Relaxed structures: R-3m SrNiF6(11-20) on P63/mmc MoSe2(0001)

3 cells of SrNiF6(11-20) on 9 of MoSe2(0001), with [2-201] along [5-4-10]; the film is strained by +4.4% and +1.6% in the plane and −2.3% along its normal. The learned potential PET-MAD placed the film on the substrate, for up to three pairs of terminations. DFT then relaxed up to 6 Å on each side of the interface, with the rest of the substrate held and the rest of the film rigid, and the same atoms of each slab alone.

The strained slab of R-3m SrNiF6(11-20) alone (108 F, 18 Ni and 18 Sr atoms), relaxed in r2SCAN+rVV10:
144
Lattice="-1.655 8.5995 0 -9.9299 0 0 0 0 33.6" pbc="T T F"
F -8.537 0.388 6.921
F -2.468 3.254 6.921
F -6.33 6.122 6.921
F -5.948 0.206 6.951
F -9.809 3.074 6.951
F -3.741 5.94 6.951
Ni -7.253 0.33 8.124
F -6.962 2.097 8.071
Ni -1.185 3.196 8.124
F -10.823 4.964 8.07
Ni -5.047 6.063 8.124
F -4.755 7.831 8.071
F -1.474 1.429 8.161
F -5.336 4.296 8.161
F -9.198 7.162 8.16
Sr -4.205 1.742 8.3
Sr -8.066 4.609 8.3
Sr -1.998 7.475 8.3
F -5.975 0.212 9.389
F -8.555 0.508 9.359
F -9.837 3.078 9.389
F -2.487 3.374 9.359
F -3.769 5.945 9.389
F -6.348 6.24 9.359
F -0.996 0.081 10.445
F -3.553 0.474 10.416
F -4.858 2.947 10.445
F -7.415 3.341 10.416
F -8.719 5.814 10.445
F -1.347 6.208 10.416
Ni -2.284 0.307 11.65
Sr -9.187 1.753 11.589
F -1.916 2.042 11.602
Ni -6.145 3.173 11.65
Sr -3.119 4.62 11.589
F -5.778 4.909 11.601
Ni -10.007 6.04 11.65
Sr -6.98 7.486 11.589
F -9.639 7.776 11.602
F -6.517 1.439 11.681
F -10.379 4.306 11.682
F -4.31 7.172 11.682
F -3.584 0.506 12.845
F -7.446 3.372 12.845
F -1.377 6.239 12.845
F -0.998 0.162 12.866
F -4.86 3.029 12.866
F -8.721 5.895 12.866
F -5.95 0.116 13.876
F -8.533 0.475 13.855
F -9.811 2.982 13.876
F -2.465 3.341 13.855
F -3.743 5.849 13.876
F -6.327 6.208 13.855
Ni -7.249 0.315 15.083
F -1.526 1.43 15.108
Sr -4.211 1.745 15.078
F -6.902 2.066 15.059
Ni -1.181 3.182 15.083
F -5.388 4.297 15.108
Sr -8.073 4.611 15.078
F -10.763 4.932 15.059
Ni -5.042 6.048 15.083
F -9.249 7.163 15.108
Sr -2.005 7.478 15.078
F -4.695 7.799 15.059
F -5.963 0.162 16.308
F -8.549 0.506 16.286
F -9.825 3.029 16.308
F -2.481 3.372 16.286
F -3.756 5.895 16.308
F -6.342 6.239 16.286
F -0.985 0.116 17.317
F -3.568 0.475 17.296
F -4.846 2.982 17.317
F -7.43 3.341 17.296
F -8.708 5.849 17.317
F -1.362 6.208 17.296
Ni -2.284 0.315 18.524
F -6.491 1.43 18.55
Sr -9.176 1.745 18.519
F -1.937 2.066 18.5
Ni -6.145 3.182 18.524
F -10.352 4.297 18.55
Sr -3.108 4.611 18.519
F -5.798 4.932 18.5
Ni -10.007 6.048 18.524
F -4.284 7.163 18.55
Sr -6.97 7.478 18.519
F -9.66 7.799 18.5
F -0.998 0.162 19.749
F -3.584 0.506 19.728
F -4.86 3.029 19.749
F -7.446 3.372 19.728
F -8.721 5.895 19.749
F -1.377 6.239 19.728
F -8.533 0.475 20.738
F -2.465 3.341 20.738
F -6.327 6.208 20.738
F -5.95 0.116 20.759
F -9.811 2.982 20.759
F -3.743 5.849 20.759
F -6.878 2.065 21.925
F -10.739 4.932 21.925
F -4.671 7.798 21.925
Ni -7.248 0.326 21.955
F -1.545 1.452 22.018
Sr -4.201 1.742 22.002
Ni -1.18 3.193 21.955
F -5.407 4.318 22.018
Sr -8.062 4.608 22.002
Ni -5.042 6.059 21.955
F -9.268 7.185 22.018
Sr -1.994 7.475 22.002
F -5.982 0.171 23.196
F -8.539 0.552 23.16
F -9.843 3.038 23.196
F -2.47 3.419 23.16
F -3.775 5.904 23.196
F -6.332 6.285 23.16
F -3.555 0.416 24.233
F -7.417 3.283 24.233
F -1.349 6.149 24.233
F -0.983 0.104 24.266
F -4.844 2.971 24.266
F -8.706 5.837 24.266
Sr -9.184 1.746 25.305
Sr -3.116 4.613 25.305
Sr -6.978 7.479 25.305
Ni -2.28 0.297 25.507
F -1.991 2.064 25.465
Ni -6.142 3.164 25.507
F -5.852 4.93 25.465
Ni -10.004 6.03 25.507
F -9.714 7.797 25.465
F -6.441 1.398 25.579
F -10.302 4.264 25.579
F -4.234 7.131 25.579
F -0.993 0.241 26.71
F -3.587 0.436 26.679
F -4.854 3.107 26.71
F -7.448 3.302 26.679
F -8.716 5.974 26.71
F -1.38 6.169 26.679
